Relaxed structures: amorphous SiO2/HfO2 with an oxide layer of 50% Be and 50% Sc

Each slab has the added oxide between SiO2 below and HfO2 above. Learned potentials melted, quenched and relaxed it. DFT then relaxed only its middle, for up to 12 steps.

A slab (Be4Hf24O106Sc4Si24), relaxed in r2SCAN:
162
Lattice="10.5 0 0 0 10.5 0 0 0 28" pbc="T T F"
O 9.89 1.242 5.146
O 2.17 0.05 5.187
O 4.675 0.869 5.212
O 7.197 1.579 5.389
O 4.207 8.718 5.549
O 5.341 3.475 5.667
Si 0.76 0.581 5.84
Si 3.661 10.243 5.817
Si 5.706 1.906 5.932
O 4.379 6.017 5.926
O 2.787 3.875 6.029
Si 8.631 1.666 6.14
Si 4.265 4.461 6.381
Si 4.683 7.5 6.539
O 0.191 9.733 6.546
O 8.65 3.185 6.729
O 0.354 4.46 6.697
O 1.183 1.843 6.765
O 6.298 7.531 6.801
Si 1.56 3.396 6.976
O 8.454 5.859 7.104
Si 9.352 4.511 7.333
O 8.646 0.603 7.382
O 3.704 10.429 7.442
O 5.608 1.663 7.549
Si 7.62 7.162 7.688
O 8.622 8.437 7.685
Si 9.533 9.768 7.689
O 3.813 7.754 7.895
O 4.452 4.374 8.006
Si 4.726 0.668 8.472
O 2.054 3.38 8.522
O 9.582 4.357 8.929
O 7.257 6.739 9.215
O 10.02 9.802 9.184
Si 4.965 3.492 9.276
O 6.477 4.167 9.276
O 4.195 1.95 9.37
O 5.699 10.332 9.391
Si 3.857 7.494 9.531
O 0.764 1.413 9.79
Si 6.322 5.659 9.944
O 4.817 6.225 9.85
O 2.352 7.192 9.943
Si 1.538 2.837 10.035
O 10.455 6.692 10.248
Si 10.119 5.09 10.282
Si 0.124 0.058 10.456
O 4.321 8.673 10.543
O 0.89 4.193 10.627
O 4.71 3.562 10.906
Si 1.135 7.608 10.924
Si 5.303 9.911 10.935
O 1.035 9.276 11.03
Be 3.947 2.034 11.114
O 2.481 2.419 11.284
O 9.011 4.915 11.426
O 9.549 0.485 11.568
O 6.55 5.342 11.569
O 4.524 0.632 11.676
O 6.681 9.602 11.686
O 8.069 7.369 11.789
Be 5.575 4.144 12.066
Si 8.03 5.836 12.283
O 1.384 7.298 12.486
Si 7.123 8.378 12.672
O 10.301 2.811 12.804
Si 9.956 1.235 13
O 5.787 7.637 13.131
O 2.199 4.721 13.237
O 0.977 0.647 13.285
Be 4.286 0.45 13.438
O 5.76 3.505 13.35
Hf 1.72 2.895 13.521
Be 1.938 6.178 13.475
Sc 1.683 9.254 13.617
O 3.595 1.956 13.814
O 3.631 9.582 13.786
O 8.209 5.692 13.856
O 8.027 8.751 13.96
O 8.829 1.016 14.103
O 5.733 0.931 14.159
Si 5.094 2.456 14.349
O 2.608 7.02 14.682
Sc 4.54 7.901 14.713
Sc 7.384 0.019 14.968
Sc 9.508 4.518 15.221
O 0.792 2.928 15.313
O 0.577 5.689 15.307
O 0.888 9.221 15.333
O 5.655 6.236 15.374
Hf 7.495 7.07 15.505
O 6.164 8.889 15.595
O 5.138 2.998 15.848
Si 1.934 6.212 16.001
O 8.362 5.584 16.433
O 3.096 5.251 16.569
O 9.057 3.28 16.763
O 8.902 8.15 16.758
O 7.018 0.559 16.933
O 4.12 7.857 16.939
O 9.825 0.366 17.065
Hf 0.201 2.131 17.069
Hf 0.253 8.985 17.113
O 4.456 0.438 17.191
Hf 5.001 5.648 17.2
O 1.444 7.154 17.288
Hf 5.631 9.271 17.515
Hf 5.67 2.158 17.612
O 6.551 7.169 17.632
O 6.294 4.242 17.876
O 1.886 1.929 17.954
O 1.824 9.473 18.355
Hf 8.25 3.998 18.495
Hf 8.366 0.5 18.615
Hf 2.993 7.696 18.636
Hf 3.07 0.611 18.667
Hf 8.246 7.594 18.656
O 7.223 2.17 18.879
O 7.092 9.383 18.886
O 9.696 2.319 18.998
O 4.229 6.116 19.02
O 4.402 2.157 19.107
O 9.138 5.788 19.065
O 4.288 9.236 19.141
O 9.614 9.181 19.067
O 8.341 0.553 20.746
O 8.351 4.042 20.747
O 8.345 7.552 20.748
O 3.091 0.556 20.752
O 3.1 4.049 20.751
O 3.093 7.558 20.755
O 0.369 0.553 20.946
O 5.619 0.551 20.948
O 0.378 4.05 20.94
O 5.628 4.051 20.939
O 0.371 7.552 20.947
O 5.62 7.553 20.949
Hf 4.506 2.303 21.235
Hf 9.757 2.302 21.232
Hf 4.511 5.8 21.236
Hf 9.762 5.798 21.23
Hf 4.504 9.304 21.24
Hf 9.756 9.303 21.232
Hf 1.84 0.553 22.337
Hf 7.092 0.551 22.333
Hf 1.844 4.05 22.334
Hf 7.095 4.047 22.331
Hf 1.842 7.552 22.337
Hf 7.095 7.55 22.333
O 3.135 2.303 22.709
O 8.385 2.297 22.706
O 3.139 5.801 22.705
O 8.389 5.797 22.699
O 3.133 9.308 22.712
O 8.385 9.302 22.703
O 0.692 2.306 22.761
O 5.945 2.304 22.761
O 0.698 5.8 22.76
O 5.95 5.798 22.76
O 0.693 9.303 22.76
O 5.945 9.301 22.763

A slab (Be4Hf24O106Sc4Si24), relaxed in r2SCAN:
162
Lattice="10.5 0 0 0 10.5 0 0 0 28" pbc="T T F"
O 2.688 8.373 5.135
O 8.114 7.74 5.232
O 5.634 8.903 5.175
O 8.917 5.226 5.467
O 0.233 7.231 5.456
O 9.83 2.774 5.679
O 2.514 5.866 5.805
Si 4.132 8.754 5.837
O 7.098 3.295 5.883
Si 9.237 6.753 5.895
O 1.936 1.716 5.955
Si 1.753 7.309 5.982
Si 7.04 8.724 5.979
O 4.581 2.198 6.145
O 4.945 4.82 6.125
Si 8.638 3.799 6.18
O 7.721 10.191 6.198
O 3.812 10.216 6.445
Si 0.407 1.832 6.507
Si 5.612 3.394 6.549
O 10.269 0.332 6.551
Si 3.354 1.25 6.656
Si 3.883 5.871 6.7
O 4.424 7.41 6.725
Si 8.854 0.055 7.311
O 9.16 6.843 7.518
O 6.888 8.104 7.5
O 1.863 7.658 7.602
O 8.757 3.938 7.807
O 0.353 2.418 8.045
O 3.043 1.366 8.225
O 8.46 1.379 8.161
O 5.71 3.415 8.153
O 3.432 5.638 8.255
Si 8.254 7.881 8.372
O 9.001 9.326 8.355
Si 9.342 2.672 8.638
Si 2.546 6.866 8.88
O 4.95 10.199 9.266
Si 3.889 0.908 9.515
O 3.37 8.043 9.624
Si 5.687 3.308 9.76
O 1.507 6.207 9.946
O 7.979 7.51 9.896
O 9.612 3.108 10.097
O 4.383 2.326 10.233
O 7.019 2.554 10.309
Si 4.189 9.189 10.39
O 5.514 4.674 10.591
O 3.18 0.093 10.775
Si 8.459 7.064 11.381
Si 10.313 3.038 11.532
Si 0.852 6.046 11.456
O 10.064 7.054 11.47
O 1.128 2.12 11.643
O 7.806 5.602 11.57
O 5.014 8.625 11.58
O 0.221 4.569 11.799
Si 7.44 2.399 11.894
Si 6.343 5.042 11.992
Sc 2.981 2.197 12.138
O 8.999 2.422 12.304
O 6.749 1.012 12.386
O 7.81 8.024 12.55
O 1.945 6.257 12.595
O 6.683 3.6 12.68
O 5.537 5.976 12.971
O 2.731 3.697 13.323
Sc 5.542 7.913 13.37
O 4.609 2.034 13.592
Be 2.252 5.171 13.605
Si 5.809 0.944 13.706
O 4.982 10.064 13.836
O 8.807 10.006 14.008
Si 8.393 8.484 14.074
Be 8.457 0.833 14.543
O 9.448 7.445 14.604
O 4.172 7.795 14.843
O 9.404 1.963 14.864
O 6.97 8.313 14.942
O 6.851 1.205 14.951
Sc 3.574 3.042 15.048
O 2.361 5.412 15.145
O 9.381 4.805 15.167
O 2.62 1.22 15.258
O 1.934 8.439 15.34
Hf 3.542 9.718 15.26
Be 2.853 7.024 15.351
Be 9.375 6.328 15.615
Si 9.373 3.311 15.662
O 5.213 10.108 16.647
O 5.354 3.102 16.671
O 0.201 3.171 16.699
O 8.11 3.146 16.813
O 0.182 6.633 16.84
O 8.107 6.567 16.822
O 2.688 3.231 16.934
O 5.562 6.543 16.98
Hf 6.701 8.268 17.021
O 7.831 10.145 17.027
O 0.225 10.182 16.95
Hf 1.457 1.333 17.138
Hf 6.602 1.326 17.081
Hf 1.513 5.021 17.129
O 2.772 6.766 17.069
O 2.703 10.066 17.137
Sc 6.633 4.879 17.281
Hf 1.324 8.413 17.287
Hf 4.077 3.135 18.45
Hf 9.274 10.173 18.431
Hf 4.17 6.623 18.505
Hf 9.285 6.619 18.476
Hf 4.114 10.088 18.546
O 5.198 1.36 18.588
O 10.429 1.467 18.632
Hf 9.331 3.162 18.554
O 10.474 4.859 18.609
O 5.225 8.418 18.592
O 5.198 4.793 18.728
O 10.343 8.389 18.715
O 7.86 1.48 18.846
O 7.852 8.288 18.833
O 2.632 1.436 18.855
O 2.661 4.917 18.862
O 7.913 4.868 18.914
O 2.65 8.405 18.977
O 3.774 3.149 20.579
O 9.025 3.141 20.581
O 3.78 6.641 20.579
O 9.029 6.644 20.578
O 3.779 10.139 20.582
O 9.028 10.141 20.581
O 1.249 3.142 20.776
O 6.499 3.142 20.775
O 1.255 6.644 20.77
O 6.504 6.644 20.778
O 1.252 10.143 20.776
O 6.502 10.141 20.772
Hf 2.365 1.393 21.065
Hf 7.616 1.393 21.065
Hf 2.367 4.893 21.063
Hf 7.616 4.893 21.064
Hf 2.371 8.393 21.065
Hf 7.62 8.393 21.066
Hf 5.028 3.143 22.162
Hf 10.279 3.141 22.165
Hf 5.033 6.642 22.165
Hf 10.286 6.642 22.16
Hf 5.036 10.141 22.163
Hf 10.283 10.14 22.164
O 3.739 1.398 22.534
O 8.988 1.393 22.538
O 3.736 4.896 22.539
O 8.989 4.895 22.535
O 3.744 8.392 22.539
O 8.995 8.394 22.538
O 0.929 1.391 22.592
O 6.179 1.391 22.588
O 0.929 4.893 22.586
O 6.178 4.891 22.589
O 0.935 8.391 22.588
O 6.185 8.394 22.59

A slab (Be4Hf24O106Sc4Si24), relaxed in r2SCAN:
162
Lattice="10.5 0 0 0 10.5 0 0 0 28" pbc="T T F"
O 8.064 9.692 5.074
O 6.904 7.275 5.315
O 8.141 2.042 5.515
O 1.685 6.778 5.585
O 9.667 7.594 5.589
O 1.143 9.414 5.579
O 4.306 6.373 5.711
Si 8.178 8.204 5.779
O 1.596 1.596 5.892
O 2.412 4.269 5.953
Si 8.206 0.493 6.068
Si 0.683 7.931 6.113
Si 2.838 5.842 6.238
O 10.346 3.455 6.267
Si 5.647 7.048 6.367
Si 0.858 0.258 6.46
Si 1.409 3.101 6.526
O 9.749 0.4 6.583
Si 8.802 3.103 6.592
O 8.108 4.556 6.766
O 5.395 8.51 7.096
O 6.993 0.261 7.163
O 7.948 8.412 7.399
O 6.148 6.028 7.515
O 0.767 7.976 7.743
O 2.857 6.079 7.832
Si 6.639 9.309 7.832
O 8.52 2.298 7.988
O 1.36 10.481 7.983
O 1.627 2.932 8.113
Si 7.375 5.182 8.084
Si 0.899 9.18 8.834
O 6.852 3.969 9.018
O 8.428 6.007 8.989
Si 3.556 5.61 9.325
Si 7.788 2.722 9.395
O 3.535 3.987 9.406
O 6.374 9.406 9.395
Si 2.241 3.05 9.562
O 1.935 8.414 9.827
O 10.366 9.814 9.918
O 4.972 6.02 9.977
O 2.706 1.622 10.095
O 6.733 1.748 10.159
O 8.924 3.243 10.397
Si 8.85 6.604 10.43
O 1.066 3.59 10.523
O 2.482 6.005 10.483
O 8.391 8.152 10.469
O 10.453 6.629 10.558
Si 1.461 7.179 10.759
Si 7.007 8.877 10.791
O 4.573 0.386 11.213
Si 10.265 3.007 11.277
Si 6.08 0.944 11.392
Si 0.259 10.392 11.402
Si 3.053 0.913 11.493
O 10.331 1.421 11.477
O 6.074 7.909 11.618
O 8.091 5.84 11.672
Sc 5.971 6.02 11.711
O 7.149 10.233 11.688
O 1.872 10.329 11.732
O 1.528 7.683 12.303
O 9.94 9.563 12.511
O 3.004 1.938 12.742
O 10.15 3.751 12.672
O 6.089 1.545 12.901
O 3.959 8.496 13.025
Sc 8.978 4.941 13.538
Si 2.619 7.757 13.529
Be 6.685 0.258 13.739
O 5.691 6.542 13.731
O 7.27 4.105 13.977
O 2.821 6.195 13.96
O 10.337 6.438 14.043
Si 5.249 8.113 13.975
Hf 10.372 8.421 14.021
O 4.399 3.757 14.053
Si 3.232 2.611 14.199
O 6.39 9.256 14.16
Hf 6.141 2.759 14.683
O 1.845 3.367 14.676
O 1.715 8.516 14.655
O 7.193 0.996 15.017
Hf 1.369 5.387 15.147
O 3.87 1.538 15.246
O 10.363 1.369 15.37
Be 0.456 2.787 15.358
O 10.027 4.218 15.401
O 4.439 7.893 15.391
Sc 4.643 5.673 15.45
O 9.095 8.591 15.494
Hf 7.428 9.789 16.235
O 5.66 3.784 16.368
O 2.877 5.523 16.498
Be 3.635 0.88 16.688
O 0.541 6.249 16.884
O 5.662 9.972 16.871
O 5.586 6.513 17.045
O 0.82 2.94 17.059
Hf 10.129 1.093 17.254
O 0.204 9.652 17.306
O 3.133 10.043 17.255
Hf 4.561 8.45 17.392
Hf 9.747 4.382 17.462
Hf 9.741 7.839 17.461
O 8.244 0.48 17.583
O 7.852 8.311 17.725
O 3.496 2.017 17.802
O 8.736 2.79 17.932
O 8.663 5.954 17.909
Hf 5.065 3.331 18.189
Be 7.601 1.736 18.278
Hf 2.067 6.104 18.509
O 2.964 7.822 18.469
Hf 6.826 6.562 18.607
Sc 1.76 9.567 18.628
O 6.144 1.795 18.677
Hf 1.968 2.868 18.706
O 3.263 4.451 18.843
O 0.879 1.102 19.006
O 0.6 4.581 19.035
O 6.026 4.762 19.143
O 0.493 7.842 19.074
O 5.627 8.076 19.122
O 1.899 2.864 20.76
O 7.155 2.861 20.768
O 1.903 6.36 20.759
O 7.154 6.354 20.764
O 1.899 9.857 20.759
O 7.148 9.863 20.766
O 4.625 2.86 20.953
O 9.875 2.864 20.964
O 4.627 6.36 20.961
O 9.876 6.364 20.956
O 4.623 9.863 20.961
O 9.869 9.86 20.951
Hf 0.485 1.11 21.239
Hf 0.49 4.614 21.245
Hf 5.741 4.609 21.247
Hf 0.489 8.114 21.241
Hf 5.737 8.111 21.247
Hf 5.739 1.112 21.251
Hf 3.151 2.86 22.343
Hf 3.151 6.359 22.347
Hf 8.405 6.36 22.349
Hf 3.148 9.86 22.346
Hf 8.403 9.86 22.348
Hf 8.403 2.861 22.354
O 1.852 1.11 22.712
O 7.105 1.114 22.727
O 1.854 4.615 22.722
O 7.106 4.61 22.726
O 1.856 8.112 22.716
O 7.108 8.11 22.718
O 4.294 1.115 22.772
O 9.547 1.106 22.767
O 4.296 4.606 22.767
O 9.549 4.615 22.772
O 4.297 8.11 22.772
O 9.55 8.113 22.769

A slab (Be4Hf24O106Sc4Si24), relaxed in r2SCAN:
162
Lattice="10.5 0 0 0 10.5 0 0 0 28" pbc="T T F"
O 3.106 8.949 5.082
O 0.48 10.253 5.112
O 5.95 8.423 5.234
O 4.925 0.256 5.563
O 8.492 9.428 5.67
O 8.967 1.576 5.812
Si 4.584 9.181 5.76
Si 1.683 9.349 5.806
O 7.892 6.78 5.909
Si 9.61 0.079 5.99
Si 7.364 8.308 6.078
O 0.907 7.991 6.199
O 6.48 2.259 6.326
O 8.209 4.13 6.502
O 10.202 5.732 6.621
Si 8.014 2.541 6.734
Si 5.309 1.259 6.767
Si 8.597 5.654 6.853
O 3.987 2.076 7.136
O 2.145 10.183 7.117
Si 0.682 6.831 7.277
O 4.511 8.769 7.354
O 10.131 0.107 7.547
O 2.105 6.207 7.649
O 7.072 8.589 7.661
O 5.833 0.377 8.03
Si 1.116 0.447 8.111
O 1.533 2.036 8.096
O 8.243 2.182 8.306
Si 3.064 2.583 8.334
Si 5.747 9.278 8.3
O 3.358 4.165 8.401
O 8.265 6.064 8.402
O 0.012 7.313 8.682
Si 2.675 5.5 8.969
Si 9.173 6.869 9.375
O 3.94 6.309 9.593
O 1.132 10.225 9.556
O 3.577 1.993 9.745
O 6.095 2.826 9.705
Si 7.669 2.823 9.724
O 5.487 8.916 9.843
O 8.198 4.349 10.142
O 1.565 5.202 10.112
Be 4.893 2.256 10.466
O 8.516 6.938 10.774
O 8.39 1.984 10.918
O 3.177 9.624 11.035
O 6.128 5.642 11.139
Si 4.556 6.028 11.08
Si 1.584 9.912 11.082
Si 7.729 5.448 11.246
Si 4.615 8.935 11.258
Si 1.998 4.641 11.604
O 3.633 4.834 11.716
O 1.505 3.136 11.773
O 4.375 7.435 11.829
O 0.776 8.683 11.793
O 1.15 0.662 11.98
O 5.266 1.875 11.982
Be 6.005 0.561 12.252
O 5.511 9.659 12.358
Si 8.312 1.973 12.534
O 8.41 5.279 12.636
O 1.223 5.487 12.684
O 7.478 0.597 12.786
Si 0.944 2.009 12.789
O 9.826 2.26 13.113
Be 5.75 2.648 13.219
O 7.315 3.008 13.351
Si 0.385 8.757 13.434
O 9.541 9.603 13.665
O 0.005 7.251 13.97
O 1.811 2.013 14.151
Si 1.118 6.088 14.184
O 1.682 9.289 14.229
Sc 7.706 9.612 14.181
Sc 8.794 4.613 14.422
O 5.06 2.46 14.617
O 2.506 6.614 14.706
O 5.219 7.586 14.887
Sc 3.294 8.418 15.047
O 0.411 4.933 15.143
O 7.434 5.787 15.29
Hf 3.257 1.699 15.425
O 4.064 10.404 15.455
O 7.491 0.449 15.662
Si 6.517 7.105 15.658
O 7.617 8.306 15.712
Hf 6.622 2.244 15.948
O 8.313 3.397 15.911
O 2.871 3.343 16.8
O 5.925 4.017 16.841
O 2.381 0.851 17.141
O 2.58 8.684 17.053
O 9.782 0.666 17.186
O 6.069 6.542 17.183
O 9.807 8.621 17.186
Hf 0.904 4.822 17.251
O 9.592 5.764 17.274
O 2.609 5.88 17.303
Hf 7.713 4.885 17.415
Hf 8.09 9.806 17.394
O 5.558 1.505 17.452
O 6.114 9.271 17.606
Hf 0.874 9.855 17.598
Sc 4.347 10.073 17.574
Hf 4.267 4.649 17.665
O 0.702 3.175 18.366
O 8.151 3.286 18.471
Hf 2.458 2.09 18.746
Hf 9.46 1.892 18.767
Hf 9.645 7.243 18.751
Hf 2.621 7.351 18.77
Hf 6.077 7.656 18.892
O 7.986 8.399 18.949
Be 5.186 1.898 18.978
O 4.217 3.216 19.032
O 4.222 8.52 19.043
O 8.012 0.526 19.111
O 0.839 5.883 19.128
O 0.901 8.459 19.076
O 0.88 0.677 19.227
O 7.741 5.934 19.182
O 4.357 5.969 19.202
O 4.099 0.735 19.252
O 2.533 1.808 20.856
O 6.034 1.808 20.86
O 9.534 1.809 20.86
O 2.535 7.06 20.865
O 6.034 7.056 20.863
O 9.537 7.06 20.862
O 2.538 4.532 21.055
O 6.036 4.529 21.056
O 9.537 4.533 21.06
O 2.537 9.781 21.058
O 6.037 9.779 21.054
O 9.536 9.781 21.056
Hf 0.785 0.396 21.341
Hf 4.288 0.393 21.34
Hf 7.788 0.395 21.343
Hf 0.787 5.647 21.347
Hf 4.287 5.646 21.345
Hf 7.787 5.644 21.345
Hf 2.537 3.057 22.442
Hf 6.036 3.057 22.446
Hf 9.536 3.057 22.446
Hf 6.036 8.308 22.447
Hf 9.536 8.309 22.447
Hf 2.535 8.31 22.45
O 0.786 1.762 22.813
O 4.286 1.762 22.811
O 7.787 1.761 22.817
O 0.785 7.014 22.821
O 4.288 7.012 22.819
O 7.787 7.013 22.816
O 0.789 4.203 22.87
O 4.286 4.203 22.87
O 7.785 4.203 22.872
O 0.785 9.456 22.87
O 4.287 9.454 22.871
O 7.784 9.454 22.871

A slab (Be4Hf24O106Sc4Si24), relaxed in r2SCAN:
162
Lattice="10.5 0 0 0 10.5 0 0 0 28" pbc="T T F"
O 5.563 3.87 5.157
O 8.309 4.967 5.171
O 2.836 3.386 5.391
O 0.028 6.51 5.431
O 0.514 9.245 5.547
O 0.252 3.848 5.655
O 1.137 1.319 5.849
Si 7.028 4.199 5.859
Si 9.777 5.136 5.893
Si 4.324 3.213 6.033
O 6.629 0.207 6.052
O 9.182 0.542 6.071
O 7.637 2.713 6.067
Si 1.472 2.885 6.128
O 4.456 1.588 6.162
O 4.326 9.26 6.211
Si 0.607 7.782 6.261
Si 0.201 0.11 6.382
Si 5.103 0.162 6.603
Si 7.81 1.194 6.567
O 2.194 7.564 6.579
Si 3.623 8.075 7.15
O 6.644 5.121 7.154
O 4.559 6.758 7.363
O 4.365 4.037 7.456
O 9.522 5.233 7.48
O 10.154 7.907 7.584
O 1.792 2.909 7.719
Si 5.218 5.362 7.922
O 0.399 10.289 8.003
O 5.194 0.178 8.211
O 7.838 1.337 8.169
O 3.38 8.829 8.575
Si 10.381 8.952 8.816
Si 9.742 4.454 8.987
Si 1.832 2.527 9.248
Si 3.826 10.327 9.154
O 2.644 1.021 9.252
O 8.346 3.669 9.342
O 0.273 3.183 9.444
O 5.628 5.47 9.451
Si 7.739 2.174 9.55
O 9.015 9.299 9.584
O 0.865 8.168 9.832
O 10.069 5.753 9.9
O 6.229 2.473 10.206
O 2.661 3.345 10.379
O 8.427 1.156 10.621
Si 0.63 6.759 10.649
O 2.039 5.913 10.675
O 4.313 10.049 10.681
O 4.898 7.469 10.847
Si 5.831 6.116 10.914
Si 8.372 10.034 10.874
O 6.846 9.482 10.998
Si 5.334 8.975 11.345
Si 2.174 4.494 11.449
O 7.144 6.633 11.639
Si 6.045 3.139 11.666
O 5.445 4.673 11.752
O 0.68 4.13 12.04
O 0.204 7.173 12.114
O 9.236 9.797 12.216
O 7.539 3.252 12.29
O 5.141 2.389 12.823
O 3.061 4.492 12.77
O 5.308 8.876 12.969
Sc 10.356 0.464 13.391
Be 10.105 7.326 13.427
Sc 6.948 7.473 13.465
Si 0.535 3.633 13.555
O 0.923 2.112 13.726
Si 8.099 2.993 13.761
O 8.674 1.492 13.921
Sc 4.642 4.519 13.879
O 8.747 6.617 13.938
O 3.814 0.255 14.04
O 9.43 3.93 13.97
Be 4.265 9.29 14.089
Si 4.842 1.451 14.219
O 5.656 6.254 14.192
O 0.993 4.736 14.706
O 0.36 7.375 14.838
O 6.219 0.944 14.87
O 7.059 3.518 14.88
O 10.075 9.973 15.013
O 3.817 8.222 15.149
O 4.204 2.692 15.159
Be 4.584 6.78 15.227
O 7.215 8.702 15.227
Sc 7.987 0.139 15.315
O 3.586 5.538 15.298
Hf 9.705 5.679 15.324
Be 2.234 5.015 15.564
Hf 0.132 8.582 16.408
O 8.765 4.505 16.791
O 5.314 7.111 16.81
Hf 7.157 3.254 16.889
O 5.482 4.501 16.94
O 1.836 9.705 16.862
O 8.128 1.487 16.999
O 2.131 4.295 16.957
O 9.45 6.907 17.01
Hf 3.889 3.219 17.114
O 8.782 9.446 17.102
O 5.202 9.657 17.066
O 1.634 7.165 17.245
Hf 3.444 8.341 17.154
Hf 6.86 8.47 17.166
O 5.658 2.165 17.796
O 3.274 1.561 18.071
O 0.106 1.553 18.337
Hf 1.67 0.402 18.488
Hf 5.111 0.441 18.539
Hf 9.004 0.384 18.49
Hf 2.005 5.624 18.483
Hf 8.806 5.643 18.49
Hf 5.408 5.819 18.458
O 7.17 6.963 18.565
O 3.68 6.899 18.669
O 7.204 4.348 18.909
O 7.003 9.927 18.918
O 3.72 4.37 18.962
O 0.134 4.909 18.991
O 0.086 9.544 18.978
O 3.493 9.643 18.982
O 1.845 0.371 20.616
O 5.349 0.369 20.616
O 8.848 0.373 20.617
O 1.853 5.622 20.63
O 5.352 5.621 20.63
O 8.855 5.626 20.636
O 1.848 3.095 20.821
O 5.351 3.094 20.818
O 8.851 3.098 20.825
O 1.853 8.342 20.813
O 5.351 8.34 20.814
O 8.852 8.345 20.822
Hf 0.102 4.213 21.117
Hf 3.601 4.21 21.11
Hf 7.101 4.212 21.115
Hf 0.103 9.46 21.098
Hf 3.602 9.458 21.096
Hf 7.1 9.458 21.1
Hf 1.848 1.62 22.204
Hf 5.349 1.62 22.203
Hf 8.848 1.62 22.206
Hf 1.855 6.875 22.211
Hf 5.352 6.874 22.212
Hf 8.854 6.877 22.218
O 0.096 0.325 22.573
O 3.599 0.327 22.568
O 7.098 0.325 22.573
O 0.099 2.767 22.639
O 3.599 2.768 22.633
O 7.098 2.767 22.637
O 0.109 5.579 22.593
O 3.604 5.579 22.585
O 7.102 5.579 22.59
O 0.106 8.023 22.632
O 3.603 8.024 22.632
O 7.1 8.022 22.633

A slab (Be4Hf24O106Sc4Si24), relaxed in r2SCAN:
162
Lattice="10.5 0 0 0 10.5 0 0 0 28" pbc="T T F"
O 8.124 0.929 5.149
O 9.106 3.44 5.349
O 7.974 6.078 5.292
O 0.269 1.223 5.42
O 7.489 8.835 5.366
O 5.513 0.102 5.462
Si 9.298 1.867 5.787
Si 7.098 10.354 5.81
O 2.879 0.58 5.961
Si 7.268 7.373 6.046
O 4.642 2.486 6.053
Si 8.251 4.642 6.071
O 5.643 7.14 6.086
O 1.047 9.253 6.225
Si 1.318 0.357 6.341
Si 4.408 0.924 6.345
O 6.774 4.021 6.271
O 4.247 4.987 6.308
O 2.831 7.26 6.405
Si 5.257 3.793 6.74
Si 4.265 6.544 6.728
Si 1.547 7.996 7.131
O 7.22 0.104 7.422
O 9.171 1.807 7.407
O 0.276 7.023 7.414
O 9.016 5.047 7.46
O 8.074 7.434 7.479
O 4.71 0.629 7.935
O 1.049 0.831 7.878
Si 9.333 6.546 8.034
O 5.75 8.758 8.239
O 4.401 6.579 8.35
O 5.366 3.629 8.352
O 2.059 8.61 8.539
Si 6.03 10.327 8.476
Si 10.263 1.562 8.559
O 2.837 3.448 8.912
O 0.254 2.893 9.291
Si 5.001 7.767 9.271
Si 4.351 3.727 9.609
O 9.293 6.549 9.63
O 9.778 0.561 9.778
O 6.165 0.234 10.015
Si 1.602 3.452 9.951
Si 2.353 8.685 10.11
O 1.219 4.998 10.165
O 3.973 8.682 10.166
O 6.076 7.173 10.289
O 5.084 2.579 10.496
O 4.198 4.904 10.715
O 1.482 9.883 10.756
O 1.974 7.37 10.964
O 9.611 8.717 10.973
Si 10.371 10.161 11.007
Si 5.34 1.135 11.087
Si 9.254 7.165 11.117
O 2.038 2.679 11.338
Si 1.383 5.966 11.415
O 3.848 0.73 11.636
Si 6.461 7.492 11.816
O 7.924 6.809 11.942
O 10.346 6.265 11.959
O 6.687 9.055 12.095
O 6.242 1.107 12.431
Si 3.025 1.938 12.409
O 10.252 0.289 12.483
Sc 4.133 5.054 12.718
O 2.015 5.237 12.679
O 5.332 6.901 12.817
O 4.134 2.988 13.115
Si 6.602 10.22 13.229
Be 9.311 0.469 13.696
O 2.298 1.204 13.661
Sc 10.386 5.105 13.82
O 10.293 8.387 14.039
O 7.939 10.499 13.992
Be 5.414 2.961 14.241
O 6.194 4.316 14.197
O 5.362 9.685 14.166
O 0.057 3.307 14.31
Sc 1.075 9.864 14.34
O 3.583 6.044 14.489
O 8.554 5.858 14.668
Hf 4.613 7.776 14.673
O 2.882 8.92 14.794
Sc 3.916 0.539 15.041
O 10.131 0.723 15.028
Si 7.077 5.287 15.186
O 5.521 1.825 15.262
O 0.739 6.041 15.317
O 6.137 6.593 15.548
O 2.753 3.434 15.612
Hf 1.071 2.332 15.667
Hf 9.747 7.511 15.666
O 2.069 0.521 16.03
Hf 2.584 5.351 16.036
O 8.305 8.753 16.397
O 0.474 9.019 16.484
Be 6.243 1.523 16.649
O 7.416 4.597 16.64
O 4.243 7.708 16.663
O 4.293 10.219 16.807
Hf 9.396 0.058 16.884
Hf 2.533 8.93 17.01
O 7.462 0.587 17.061
Be 5.33 6.616 17.054
O 0.918 4.1 17.241
O 4.347 5.216 17.198
O 0.029 1.668 17.491
O 1.909 6.907 17.526
O 5.293 2.126 17.836
O 9.435 6.577 17.767
O 6.622 7.021 18.102
Hf 7.379 8.958 18.202
Hf 7.783 5.368 18.41
Hf 4.314 3.758 18.503
Hf 0.623 5.802 18.517
Hf 4.231 0.511 18.597
O 2.809 2.096 18.668
Hf 0.968 2.76 18.844
O 9.141 9.659 18.806
O 2.651 9.708 18.876
O 6.071 4.435 19.131
O 9.609 4.358 19.126
O 5.844 9.843 19.092
O 2.326 4.496 19.159
O 0.724 0.667 20.717
O 4.224 0.674 20.713
O 7.724 0.674 20.715
O 0.728 5.917 20.72
O 4.225 5.926 20.718
O 7.724 5.927 20.721
O 0.726 3.391 20.911
O 4.225 3.399 20.914
O 7.728 3.401 20.908
O 0.725 8.641 20.902
O 4.226 8.648 20.915
O 7.724 8.648 20.914
Hf 2.475 4.513 21.203
Hf 5.976 4.517 21.199
Hf 9.479 4.515 21.202
Hf 2.474 9.761 21.195
Hf 5.974 9.765 21.201
Hf 9.476 9.764 21.196
Hf 0.724 1.924 22.302
Hf 4.224 1.926 22.299
Hf 7.725 1.93 22.298
Hf 0.725 7.179 22.3
Hf 4.224 7.176 22.304
Hf 7.724 7.18 22.305
O 2.474 0.631 22.667
O 5.972 0.636 22.67
O 9.474 0.634 22.668
O 2.473 3.073 22.731
O 5.977 3.077 22.723
O 9.475 3.076 22.728
O 2.478 5.884 22.674
O 5.973 5.886 22.673
O 9.475 5.886 22.673
O 2.47 8.326 22.726
O 5.975 8.328 22.732
O 9.479 8.328 22.724
